Relaxed structures: Y2MnSe4

In Y2MnSe4, one Mn atom in 4 was replaced by Fe, Ga or In. All runs used one cell of 28 atoms, in which the atoms and the lattice relaxed.

Y2MnSe4 (I41/amd), spin-polarized, relaxed in r2SCAN:
{"group": "I4_1/amd", "origin": 2, "cell": {"a": 8.19, "c": 11.578}, "sites": [["Mn", "4b", 0, 0.25, 0.375], ["Se", "16h", 0, 0.0065, 0.7532], ["Y", "8c", 0, 0, 0]]}

Y2MnSe4 (I41/amd), spin-polarized, relaxed in PBEsol:
{"group": "I4_1/amd", "origin": 2, "cell": {"a": 8.077, "c": 11.409}, "sites": [["Mn", "4b", 0, 0.25, 0.375], ["Se", "16h", 0, 0.0043, 0.7519], ["Y", "8c", 0, 0, 0]]}

Y2MnSe4 (I41/amd), spin-polarized, relaxed in r2SCAN+rVV10:
{"group": "I4_1/amd", "origin": 2, "cell": {"a": 8.155, "c": 11.526}, "sites": [["Mn", "4b", 0, 0.25, 0.375], ["Se", "16h", 0, 0.006, 0.7529], ["Y", "8c", 0, 0, 0]]}

Fe substituting for Mn in Y2MnSe4 (I41/amd), 1 in 4, spin-polarized, relaxed in r2SCAN:
{"group": "P-4m2", "cell": {"a": 8.184, "c": 11.521}, "sites": [["Fe", "1a", 0, 0, 0], ["Mn", "1c", 0.5, 0.5, 0.5], ["Mn", "2g", 0, 0.5, 0.2499], ["Se", "4j", 0, 0.2437, 0.3783], ["Se", "4j", 0, 0.2533, 0.8758], ["Se", "4k", 0.2426, 0.5, 0.6286], ["Se", "4k", 0.2578, 0.5, 0.1232], ["Y", "4j", 0, 0.2491, 0.6264], ["Y", "4k", 0.2487, 0.5, 0.8764]]}

Fe substituting for Mn in Y2MnSe4 (I41/amd), 1 in 4, spin-polarized, relaxed in PBEsol:
{"group": "P-4m2", "cell": {"a": 8.052, "c": 11.387}, "sites": [["Fe", "1a", 0, 0, 0], ["Mn", "1c", 0.5, 0.5, 0.5], ["Mn", "2g", 0, 0.5, 0.25], ["Se", "4j", 0, 0.2467, 0.3777], ["Se", "4j", 0, 0.2486, 0.8762], ["Se", "4k", 0.2458, 0.5, 0.628], ["Se", "4k", 0.2549, 0.5, 0.1237], ["Y", "4j", 0, 0.2492, 0.6262], ["Y", "4k", 0.2488, 0.5, 0.8762]]}

Ga substituting for Mn in Y2MnSe4 (I41/amd), 1 in 4, spin-polarized, relaxed in r2SCAN:
{"group": "P-4m2", "cell": {"a": 8.19, "c": 11.551}, "sites": [["Ga", "1a", 0, 0, 0], ["Mn", "1c", 0.5, 0.5, 0.5], ["Mn", "2g", 0, 0.5, 0.2508], ["Se", "4j", 0, 0.2429, 0.3778], ["Se", "4j", 0, 0.2569, 0.8738], ["Se", "4k", 0.244, 0.5, 0.6282], ["Se", "4k", 0.256, 0.5, 0.1224], ["Y", "4j", 0, 0.2508, 0.6251], ["Y", "4k", 0.2513, 0.5, 0.8753]]}

Ga substituting for Mn in Y2MnSe4 (I41/amd), 1 in 4, spin-polarized, relaxed in PBEsol:
{"group": "P-4m2", "cell": {"a": 8.081, "c": 11.388}, "sites": [["Ga", "1a", 0, 0, 0], ["Mn", "1c", 0.5, 0.5, 0.5], ["Mn", "2g", 0, 0.5, 0.2512], ["Se", "4j", 0, 0.2447, 0.3763], ["Se", "4j", 0, 0.2563, 0.8742], ["Se", "4k", 0.2464, 0.5, 0.6267], ["Se", "4k", 0.253, 0.5, 0.1235], ["Y", "4j", 0, 0.2512, 0.6246], ["Y", "4k", 0.2523, 0.5, 0.8751]]}

Ga substituting for Mn in Y2MnSe4 (I41/amd), 1 in 4, spin-polarized, relaxed in r2SCAN+rVV10:
{"group": "P-4m2", "cell": {"a": 8.152, "c": 11.495}, "sites": [["Ga", "1a", 0, 0, 0], ["Mn", "1c", 0.5, 0.5, 0.5], ["Mn", "2g", 0, 0.5, 0.2509], ["Se", "4j", 0, 0.2434, 0.3776], ["Se", "4j", 0, 0.2558, 0.8745], ["Se", "4k", 0.2445, 0.5, 0.628], ["Se", "4k", 0.2554, 0.5, 0.1228], ["Y", "4j", 0, 0.2507, 0.6252], ["Y", "4k", 0.2513, 0.5, 0.8754]]}

In substituting for Mn in Y2MnSe4 (I41/amd), 1 in 4, spin-polarized, relaxed in r2SCAN:
{"group": "P-4m2", "cell": {"a": 8.241, "c": 11.608}, "sites": [["In", "1a", 0, 0, 0], ["Mn", "1c", 0.5, 0.5, 0.5], ["Mn", "2g", 0, 0.5, 0.2507], ["Se", "4j", 0, 0.2409, 0.3759], ["Se", "4j", 0, 0.268, 0.8668], ["Se", "4k", 0.2441, 0.5, 0.6259], ["Se", "4k", 0.2544, 0.5, 0.1206], ["Y", "4j", 0, 0.2525, 0.6218], ["Y", "4k", 0.2546, 0.5, 0.8724]]}

In substituting for Mn in Y2MnSe4 (I41/amd), 1 in 4, spin-polarized, relaxed in PBEsol:
{"group": "P-4m2", "cell": {"a": 8.134, "c": 11.439}, "sites": [["In", "1a", 0, 0, 0], ["Mn", "1c", 0.5, 0.5, 0.5], ["Mn", "2g", 0, 0.5, 0.2511], ["Se", "4j", 0, 0.2424, 0.3739], ["Se", "4j", 0, 0.268, 0.8671], ["Se", "4k", 0.2462, 0.5, 0.6243], ["Se", "4k", 0.2512, 0.5, 0.1215], ["Y", "4j", 0, 0.2528, 0.6211], ["Y", "4k", 0.2561, 0.5, 0.872]]}

In substituting for Mn in Y2MnSe4 (I41/amd), 1 in 4, spin-polarized, relaxed in r2SCAN+rVV10:
{"group": "P-4m2", "cell": {"a": 8.203, "c": 11.547}, "sites": [["In", "1a", 0, 0, 0], ["Mn", "1c", 0.5, 0.5, 0.5], ["Mn", "2g", 0, 0.5, 0.2508], ["Se", "4j", 0, 0.2413, 0.3754], ["Se", "4j", 0, 0.2674, 0.8673], ["Se", "4k", 0.2446, 0.5, 0.6255], ["Se", "4k", 0.2537, 0.5, 0.121], ["Y", "4j", 0, 0.2525, 0.6218], ["Y", "4k", 0.2547, 0.5, 0.8725]]}
